Relaxed crystal structures

SiPN3 (Cc), relaxed in r2SCAN+rVV10:
{"group": "Cc", "cell": {"a": 9.107, "b": 5.238, "c": 4.666, "beta": 89.43}, "sites": [["Si", "4a", 0.175, 0.163, 0.28], ["P", "4a", 0.8449, 0.1616, 0.2685], ["N", "4a", 0.2247, 0.1339, 0.6365], ["N", "4a", 0.7956, 0.1167, 0.6129], ["N", "4a", 1.0047, 0.2377, 0.2064]]}

K2SiN2 (Ibam), relaxed in r2SCAN+rVV10:
{"group": "Ibam", "cell": {"a": 6.184, "b": 10.691, "c": 4.872}, "sites": [["K", "8j", 0.1402, 0.3437, 0], ["Si", "4a", 0, 0, 0.25], ["N", "8j", 0.1508, 0.0839, 0]]}

IrSi3P3 (Cm), relaxed in r2SCAN+rVV10:
{"group": "Cm", "cell": {"a": 6.596, "b": 7.252, "c": 5.498, "beta": 117.93}, "sites": [["Ir", "2a", 0, 0, 0], ["P", "4b", 0.067, 0.2281, 0.3484], ["P", "2a", 0.5769, 0, 0.8561], ["Si", "4b", 0.9339, 0.2205, 0.6558], ["Si", "2a", 0.4035, 0, 0.1351]]}

KSiB5 (P4mm), relaxed in r2SCAN+rVV10:
{"group": "P4mm", "cell": {"a": 4.343, "c": 4.612}, "sites": [["K", "1a", 0, 0, 0.02], ["Si", "1b", 0.5, 0.5, 0.8132], ["B", "1b", 0.5, 0.5, 0.2413], ["B", "4f", 0.1967, 0.5, 0.4835]]}

NaSiB5 (P4mm), relaxed in r2SCAN+rVV10:
{"group": "P4mm", "cell": {"a": 4.289, "c": 4.607}, "sites": [["Na", "1a", 0, 0, 0.04], ["Si", "1b", 0.5, 0.5, 0.736], ["B", "1b", 0.5, 0.5, 0.1603], ["B", "4f", 0.1966, 0.5, 0.4048]]}

NaB6 (Pm-3m), relaxed in r2SCAN+rVV10:
{"group": "Pm-3m", "cell": {"a": 4.146}, "sites": [["Na", "1a", 0, 0, 0], ["B", "6f", 0.1976, 0.5, 0.5]]}

KSiB6P (R3m), relaxed in r2SCAN+rVV10:
{"group": "R3m", "cell": {"a": 4.95, "c": 16.27}, "sites": [["K", "3a", 0, 0, 0.208], ["P", "3a", 0, 0, 0.4284], ["Si", "3a", 0, 0, 0.5797], ["B", "9b", 0.1192, 0.8808, 0.0457], ["B", "9b", 0.8838, 0.1162, 0.9591]]}

K3Si3B11 (Cm), relaxed in r2SCAN+rVV10:
{"group": "Cm", "cell": {"a": 11.318, "b": 5.507, "c": 6.981, "beta": 94.96}, "sites": [["K", "2a", 0.6643, 0, 0.1923], ["K", "2a", 0.04, 0, 0.5221], ["K", "2a", 0.3015, 0, 0.8721], ["Si", "2a", 0.2385, 0, 0.2777], ["Si", "2a", 0.5703, 0, 0.7428], ["Si", "2a", 0.7772, 0, 0.659], ["B", "2a", 0.0889, 0, 0.1005], ["B", "2a", 0.9032, 0, 0.8981], ["B", "2a", 0.4416, 0, 0.5019], ["B", "4b", 0.0324, 0.1746, 0.9069], ["B", "4b", 0.9539, 0.154, 0.1148], ["B", "4b", 0.4014, 0.1556, 0.2811], ["B", "4b", 0.3185, 0.1907, 0.4928]]}

K3Si5B11 (Cm), relaxed in r2SCAN+rVV10:
{"group": "Cm", "cell": {"a": 8.971, "b": 5.121, "c": 12.701, "beta": 117.26}, "sites": [["K", "2a", 0.2329, 0, 0.3239], ["K", "2a", 0.2175, 0, 0.8149], ["K", "2a", 0.801, 0, 0.6823], ["Si", "2a", 0.1951, 0, 0.0746], ["Si", "2a", 0.4802, 0, 0.1581], ["Si", "2a", 0.6035, 0, 0.3756], ["Si", "2a", 0.4385, 0, 0.6362], ["Si", "2a", 0.5835, 0, 0.8658], ["B", "2a", 0.8525, 0, 0.9434], ["B", "4b", 0.0159, 0.178, 0.9346], ["B", "4b", 0.9916, 0.1768, 0.0675], ["B", "2a", 0.8644, 0, 0.4411], ["B", "4b", 0.035, 0.172, 0.4403], ["B", "2a", 0.1741, 0, 0.5659], ["B", "4b", 0.0026, 0.1729, 0.566]]}

K2SiB6P (R-3m), relaxed in r2SCAN+rVV10:
{"group": "R-3m", "cell": {"a": 5, "c": 39.439}, "sites": [["K", "6c", 0, 0, 0.1851], ["K", "6c", 0, 0, 0.3644], ["Si", "6c", 0, 0, 0.4668], ["P", "6c", 0, 0, 0.276], ["B", "18h", 0.1158, 0.8842, 0.113], ["B", "18h", 0.881, 0.119, 0.0772]]}

KSiB3 (Pnnm), relaxed in r2SCAN+rVV10:
{"group": "Pnnm", "cell": {"a": 6.36, "b": 7.799, "c": 5.183}, "sites": [["K", "4g", 0.5114, 0.2, 0], ["Si", "4g", 0.1656, 0.422, 0], ["B", "4g", 0.0531, 0.1556, 0], ["B", "8h", 0.1331, 0.9719, 0.1722]]}

KSiB3 (Cm), relaxed in r2SCAN+rVV10:
{"group": "Cm", "cell": {"a": 8.89, "b": 5.102, "c": 12.597, "beta": 117.55}, "sites": [["K", "2a", 0.2179, 0, 0.3165], ["K", "2a", 0.8017, 0, 0.1826], ["K", "2a", 0.2031, 0, 0.8036], ["K", "2a", 0.7842, 0, 0.6692], ["Si", "2a", 0.1886, 0, 0.0641], ["Si", "2a", 0.5733, 0, 0.3442], ["Si", "2a", 0.4219, 0, 0.6233], ["Si", "2a", 0.5694, 0, 0.855], ["B", "2a", 0.4477, 0, 0.1311], ["B", "2a", 0.8414, 0, 0.9378], ["B", "4b", 0.0019, 0.1762, 0.924], ["B", "4b", 0.9794, 0.1999, 0.0585], ["B", "2a", 0.8428, 0, 0.425], ["B", "4b", 0.0161, 0.1743, 0.4246], ["B", "2a", 0.1562, 0, 0.5508], ["B", "4b", 0.9835, 0.1734, 0.5508]]}
